Relaxed structures: P21/c As2Se3(010) on F-43m InP(100)

2 cells of As2Se3(010) on 6 of InP(100), with [100] along [01-1]; the film is strained by +3.0% and −3.4% in the plane and −0.1% along its normal. The learned potential PET-MAD placed the film on the substrate, for up to three pairs of terminations. DFT then relaxed up to 6 Å on each side of the interface, with the rest of the substrate held and the rest of the film rigid, and the same atoms of each slab alone.

The interface (40 As, 48 In, 48 P and 60 Se atoms), relaxed in r2SCAN+rVV10:
196
Lattice="0 8.3241 0 -12.4861 -4.162 0 0 0 60.48" pbc="T T F"
In -8.325 0.005 6.939
In -0.001 0.005 6.939
In -4.163 4.167 6.939
P -8.323 -2.378 7.144
P -4.161 1.784 7.144
P -8.323 2.387 7.146
P 0.001 2.387 7.146
P 0.001 5.946 7.144
P -4.161 6.549 7.146
In -10.404 -2.082 8.699
In -6.246 -2.082 8.7
In -10.409 2.08 8.7
In -6.242 2.08 8.699
In -2.084 2.08 8.7
In -2.08 6.242 8.699
P -10.398 -0.002 10.187
P -6.25 -0.001 10.187
P -2.074 -0.002 10.187
P -10.412 4.161 10.187
P -6.236 4.16 10.187
P -2.088 4.161 10.187
In -8.324 0 11.651
In -4.162 0 11.651
In 0 0 11.651
In -8.324 4.162 11.651
In -4.162 4.162 11.651
In 0 4.162 11.651
P -8.324 -2.081 13.122
P -8.324 2.081 13.122
P -4.162 2.081 13.122
P 0 2.081 13.122
P -4.162 6.243 13.122
P 0 6.243 13.122
In -10.405 -2.081 14.594
In -6.243 -2.081 14.594
In -10.405 2.081 14.594
In -6.243 2.081 14.594
In -2.081 2.081 14.594
In -2.081 6.243 14.594
P -10.405 0 16.065
P -6.243 0 16.065
P -2.081 0 16.065
P -10.405 4.162 16.065
P -6.243 4.162 16.065
P -2.081 4.162 16.065
In -8.324 0 17.537
In -4.162 0 17.537
In 0 0 17.537
In -8.324 4.162 17.537
In -4.162 4.162 17.537
In 0 4.162 17.537
P -8.324 -2.081 19.008
P -8.324 2.081 19.008
P -4.162 2.081 19.008
P 0 2.081 19.008
P -4.162 6.243 19.008
P 0 6.243 19.008
In -10.405 -2.081 20.48
In -6.243 -2.081 20.48
In -10.405 2.081 20.48
In -6.243 2.081 20.48
In -2.081 2.081 20.48
In -2.081 6.243 20.48
P -10.405 0 21.951
P -6.243 0 21.951
P -2.081 0 21.951
P -10.405 4.162 21.951
P -6.243 4.162 21.951
P -2.081 4.162 21.951
In -8.324 0 23.423
In -4.162 0 23.423
In 0 0 23.423
In -8.324 4.162 23.423
In -4.162 4.162 23.423
In 0 4.162 23.423
P -12.477 -2.076 24.895
P -8.344 -2.09 24.878
P -12.477 2.073 24.892
P -8.341 2.087 24.88
P -4.146 2.083 24.896
P -4.149 6.255 24.914
In -6.257 2.139 26.336
In -10.404 -2.132 26.408
In -10.405 2.034 26.404
In -2.059 2.139 26.384
In -6.275 6.215 26.352
In -2.045 6.22 26.397
P -10.069 -0.058 27.916
P -6.558 0.037 27.859
P -1.794 0.041 27.934
P -10.718 4.101 27.922
P -5.971 4.182 27.904
P -2.33 4.187 27.973
In -4.182 0.032 28.126
In -12.416 -0.041 28.509
In -8.359 4.104 28.486
Se -7.59 -2.304 30.486
Se -7.778 1.725 30.523
Se -0.507 1.716 30.627
Se -0.675 5.989 30.593
As -5.905 0.293 31.242
As -5.903 4.346 31.203
As -2.37 0.27 31.333
As -2.373 4.326 31.296
Se -10.396 -0.44 31.659
Se -10.389 3.721 31.666
Se -4.141 5.774 32.19
Se -4.14 1.69 32.321
As -8.632 -1.844 32.664
As -12.092 2.331 32.745
As -8.634 2.348 32.725
As -12.096 -1.799 32.797
Se -6.886 -0.31 33.369
Se -6.896 3.899 33.375
Se -1.39 -0.331 33.493
Se -1.387 3.871 33.507
Se -10 -0.114 35.403
Se -10 4.048 35.403
Se -4.392 -0.13 35.674
Se -4.392 4.032 35.674
As -11.748 -2.785 36.282
As -11.748 1.378 36.282
Se -7.174 -2.074 36.517
As -2.697 1.414 36.482
Se -7.174 2.088 36.517
As -2.697 5.576 36.482
As -8.94 -0.66 37.514
Se -0.927 0.006 37.487
As -8.94 3.502 37.514
Se -0.927 4.168 37.487
As -5.506 -0.709 37.721
As -5.506 3.453 37.721
Se -10.631 -2.205 38.327
Se -10.631 1.957 38.327
Se -3.75 1.969 38.593
Se -3.75 6.131 38.593
Se -7.513 -2.44 40.391
Se -7.513 1.722 40.391
Se -0.635 1.737 40.658
Se -0.635 5.899 40.658
As -5.771 0.229 41.273
As -5.771 4.391 41.273
Se -10.341 -0.477 41.497
As -2.329 0.194 41.476
Se -10.341 3.685 41.497
As -2.329 4.356 41.476
As -8.575 -1.887 42.501
Se -4.099 1.594 42.474
As -8.575 2.275 42.501
Se -4.099 5.756 42.474
As -12.005 -1.848 42.703
As -12.005 2.314 42.703
Se -6.884 -0.346 43.319
Se -6.884 3.817 43.319
Se -1.263 -0.356 43.584
Se -1.263 3.806 43.584
Se -10 -0.114 45.38
Se -10 4.048 45.38
Se -4.392 -0.13 45.651
Se -4.392 4.032 45.651
As -11.748 -2.785 46.259
As -11.748 1.378 46.259
Se -7.174 -2.074 46.493
As -2.697 1.414 46.459
Se -7.174 2.088 46.493
As -2.697 5.576 46.459
As -8.94 -0.66 47.49
Se -0.927 0.006 47.464
As -8.94 3.502 47.49
Se -0.927 4.168 47.464
As -5.506 -0.709 47.697
As -5.506 3.453 47.697
Se -10.631 -2.205 48.304
Se -10.631 1.957 48.304
Se -3.75 1.969 48.569
Se -3.75 6.131 48.569
Se -7.4 1.653 50.453
Se -7.4 5.815 50.453
Se -0.558 1.652 50.606
Se -0.558 5.814 50.606
As -5.672 0.14 51.36
As -5.672 4.302 51.36
Se -10.234 -0.549 51.53
As -2.253 0.114 51.461
Se -10.234 3.613 51.53
As -2.253 4.276 51.461
As -8.486 -1.958 52.53
Se -3.997 1.511 52.507
As -8.486 2.204 52.53
Se -3.997 5.673 52.507
As -11.95 -1.941 52.655
As -11.95 2.22 52.655
Se -6.785 -0.434 53.398
Se -6.785 3.728 53.398
Se -1.16 3.752 53.53
Se -1.16 7.914 53.53

The strained slab of P21/c As2Se3(010) alone (40 As and 60 Se atoms), relaxed in r2SCAN+rVV10:
100
Lattice="0 8.3241 0 -12.4861 -4.162 0 0 0 38.4" pbc="T T F"
Se -7.514 -2.34 7.67
Se -7.515 1.821 7.67
Se -0.601 1.795 7.815
Se -0.601 5.957 7.815
As -5.797 0.317 8.527
As -5.798 4.478 8.527
Se -10.325 -0.415 8.676
As -2.335 0.294 8.669
Se -10.324 3.747 8.676
As -2.335 4.456 8.669
Se -4.077 1.681 9.702
Se -4.078 5.843 9.702
As -8.588 -1.797 9.75
As -8.589 2.364 9.751
As -11.995 -1.772 9.854
As -11.995 2.391 9.854
Se -6.879 -0.266 10.579
Se -6.88 3.895 10.578
Se -1.262 -0.278 10.744
Se -1.262 3.885 10.743
Se -10.074 0.05 12.615
Se -10.074 4.212 12.615
Se -4.466 0.034 12.886
Se -4.466 4.196 12.886
As -11.822 -2.62 13.494
As -11.822 1.542 13.494
Se -7.248 -1.909 13.728
As -2.771 1.578 13.694
Se -7.248 2.253 13.728
As -2.771 5.74 13.694
As -9.014 -0.495 14.726
Se -1.001 0.17 14.699
As -9.014 3.667 14.726
Se -1.001 4.332 14.699
As -5.581 -0.545 14.932
As -5.581 3.617 14.932
Se -10.705 -2.041 15.539
Se -10.705 2.121 15.539
Se -3.825 2.133 15.805
Se -3.825 6.295 15.805
Se -7.587 -2.276 17.603
Se -7.587 1.886 17.603
Se -0.709 1.901 17.87
Se -0.709 6.063 17.87
As -5.845 0.393 18.485
As -5.845 4.555 18.485
Se -10.415 -0.313 18.709
As -2.403 0.358 18.687
Se -10.415 3.849 18.709
As -2.403 4.52 18.687
As -8.649 -1.723 19.712
Se -4.173 1.758 19.685
As -8.649 2.439 19.712
Se -4.173 5.92 19.685
As -12.079 -1.684 19.915
As -12.079 2.478 19.915
Se -6.959 -0.181 20.531
Se -6.959 3.981 20.531
Se -1.337 -0.192 20.796
Se -1.337 3.97 20.796
Se -10.074 0.05 22.592
Se -10.074 4.212 22.592
Se -4.466 0.034 22.863
Se -4.466 4.196 22.863
As -11.822 -2.62 23.471
As -11.822 1.542 23.471
Se -7.248 -1.909 23.705
As -2.771 1.578 23.671
Se -7.248 2.253 23.705
As -2.771 5.74 23.671
As -9.014 -0.495 24.702
Se -1.001 0.17 24.676
As -9.014 3.667 24.702
Se -1.001 4.332 24.676
As -5.581 -0.545 24.909
As -5.581 3.617 24.909
Se -10.705 -2.041 25.516
Se -10.705 2.121 25.516
Se -3.825 2.133 25.781
Se -3.825 6.295 25.781
Se -7.474 -2.345 27.665
Se -7.474 1.817 27.665
Se -0.632 1.816 27.817
Se -0.632 5.978 27.817
As -5.746 0.304 28.572
As -5.746 4.466 28.572
Se -10.308 -0.385 28.742
As -2.327 0.278 28.673
Se -10.308 3.777 28.742
As -2.327 4.44 28.673
As -8.56 -1.794 29.741
Se -4.071 1.675 29.719
As -8.56 2.368 29.741
Se -4.071 5.837 29.719
As -12.024 -1.777 29.867
As -12.024 2.385 29.867
Se -6.86 -0.27 30.609
Se -6.86 3.893 30.609
Se -1.234 -0.246 30.742
Se -1.234 3.916 30.742

The interface (40 As, 48 In, 48 P and 60 Se atoms), relaxed in r2SCAN+rVV10:
196
Lattice="0 8.3241 0 -12.4861 -4.162 0 0 0 61.44" pbc="T T F"
P -8.32 -2.136 6.695
P -12.482 2.026 6.695
P -4.158 2.026 6.695
In -9.93 -2.075 8.518
In -6.722 -2.071 8.528
In -10.884 2.091 8.528
In -5.768 2.087 8.518
In -2.56 2.091 8.528
In -1.606 6.25 8.518
P -10.405 0.005 9.926
P -6.248 0.008 9.929
P -2.081 0.005 9.926
P -10.41 4.17 9.929
P -6.243 4.167 9.926
P -2.086 4.17 9.929
In -8.328 0.025 11.425
In -4.164 -0.025 11.42
In -0.003 0.025 11.425
In -8.326 4.137 11.42
In -0.002 4.137 11.42
In -4.165 4.187 11.425
P -8.324 -2.081 12.889
P -8.324 2.081 12.889
P -4.162 2.081 12.889
P 0 2.081 12.889
P -4.162 6.243 12.889
P 0 6.243 12.889
In -10.405 -2.081 14.36
In -6.243 -2.081 14.36
In -10.405 2.081 14.36
In -6.243 2.081 14.36
In -2.081 2.081 14.36
In -2.081 6.243 14.36
P -10.405 0 15.832
P -6.243 0 15.832
P -2.081 0 15.832
P -10.405 4.162 15.832
P -6.243 4.162 15.832
P -2.081 4.162 15.832
In -8.324 0 17.303
In -4.162 0 17.303
In 0 0 17.303
In -8.324 4.162 17.303
In -4.162 4.162 17.303
In 0 4.162 17.303
P -8.324 -2.081 18.775
P -8.324 2.081 18.775
P -4.162 2.081 18.775
P 0 2.081 18.775
P -4.162 6.243 18.775
P 0 6.243 18.775
In -10.405 -2.081 20.246
In -6.243 -2.081 20.246
In -10.405 2.081 20.246
In -6.243 2.081 20.246
In -2.081 2.081 20.246
In -2.081 6.243 20.246
P -10.405 0 21.718
P -6.243 0 21.718
P -2.081 0 21.718
P -10.405 4.162 21.718
P -6.243 4.162 21.718
P -2.081 4.162 21.718
In -8.324 0 23.189
In -4.162 0 23.189
In 0 0 23.189
In -8.324 4.162 23.189
In -4.162 4.162 23.189
In 0 4.162 23.189
P -8.324 -2.081 24.661
P -8.324 2.081 24.661
P -4.162 2.081 24.661
P 0 2.081 24.661
P -4.162 6.243 24.661
P 0 6.243 24.661
In -10.404 2.115 26.147
In -2.099 2.087 26.131
In -6.266 6.197 26.079
In -2.063 6.268 26.116
In -10.38 -2.083 26.175
In -6.228 2.055 26.157
P -6.3 -0.087 27.57
P -2.109 0.024 27.597
P -6.293 4.168 27.602
P -2.08 4.175 27.568
P -10.398 0.033 27.662
P -10.342 4.165 27.714
In -4.216 -0.728 28.883
In -4.182 4.818 28.865
In -0.026 0.173 29.069
In -8.322 0.301 29.136
In -0.037 4.294 29.086
In -8.257 3.685 29.223
P -6.734 1.91 30.34
P -0.387 2.24 30.482
P -0.186 6.409 30.488
Se -3.463 0.013 31.368
Se -3.757 3.951 31.456
Se -9.702 -0.241 31.574
Se -9.741 4.252 31.594
As -1.916 6.444 32.208
Se -6.742 5.871 32.315
As -11.448 -1.798 32.351
As -11.167 2.336 32.424
Se -6.973 2.007 32.524
As -2.15 2.344 32.532
As -4.793 0.047 33.53
Se -0.528 3.943 33.54
As -5.042 4.592 33.485
Se -0.414 7.862 33.534
As -8.387 4.559 33.659
As -8.591 0.055 33.869
Se -3.654 6.327 34.476
Se -3.493 1.715 34.605
Se -9.663 -2.093 34.836
Se -9.906 1.678 34.885
Se -6.438 1.767 36.583
Se -6.438 5.929 36.583
Se -0.83 1.75 36.854
Se -0.83 5.912 36.854
As -8.186 -0.904 37.462
As -8.186 3.258 37.462
As -11.621 -0.868 37.662
Se -3.612 -0.193 37.696
As -11.621 3.294 37.662
Se -3.612 3.969 37.696
Se -9.851 -2.275 38.667
As -5.378 1.221 38.694
Se -9.851 1.887 38.667
As -5.378 5.383 38.694
As -1.944 1.172 38.9
As -1.944 5.334 38.9
Se -7.068 -0.325 39.507
Se -7.068 3.837 39.507
Se -0.188 3.85 39.773
Se -0.188 8.012 39.773
Se -3.95 -0.559 41.571
Se -3.95 3.603 41.571
Se -9.559 -0.544 41.838
Se -9.559 3.617 41.838
As -2.209 2.11 42.453
As -2.209 6.271 42.453
As -11.253 -2.087 42.655
Se -6.779 1.403 42.677
As -11.253 2.075 42.655
Se -6.779 5.565 42.677
As -5.013 -0.006 43.68
Se -0.537 3.475 43.653
As -5.013 4.155 43.68
Se -0.537 7.637 43.653
As -8.443 0.033 43.883
As -8.443 4.195 43.883
Se -3.322 1.535 44.499
Se -3.322 5.697 44.499
Se -10.187 -2.638 44.764
Se -10.187 1.524 44.764
Se -6.438 1.767 46.56
Se -6.438 5.929 46.56
Se -0.83 1.75 46.831
Se -0.83 5.912 46.831
As -8.186 -0.904 47.438
As -8.186 3.258 47.438
As -11.621 -0.868 47.638
As -11.621 3.294 47.638
Se -3.612 -0.193 47.673
Se -3.612 3.969 47.673
Se -9.851 -2.275 48.644
Se -9.851 1.887 48.644
As -5.378 1.221 48.67
As -5.378 5.383 48.67
As -1.944 1.172 48.877
As -1.944 5.334 48.877
Se -7.068 -0.325 49.483
Se -7.068 3.837 49.483
Se -0.188 3.85 49.749
Se -0.188 8.012 49.749
Se -3.838 -0.628 51.633
Se -3.838 3.534 51.633
Se -9.482 -0.629 51.785
Se -9.482 3.533 51.785
As -2.11 2.021 52.539
As -2.11 6.183 52.539
As -11.177 -2.167 52.641
As -11.177 1.995 52.641
Se -6.671 1.331 52.71
Se -6.671 5.493 52.71
As -4.923 -0.077 53.709
Se -0.434 3.392 53.687
As -4.923 4.085 53.709
Se -0.434 7.554 53.687
As -8.387 -0.061 53.835
As -8.387 4.101 53.835
Se -3.223 1.447 54.577
Se -3.223 5.609 54.577
Se -10.084 -2.692 54.709
Se -10.084 1.47 54.709
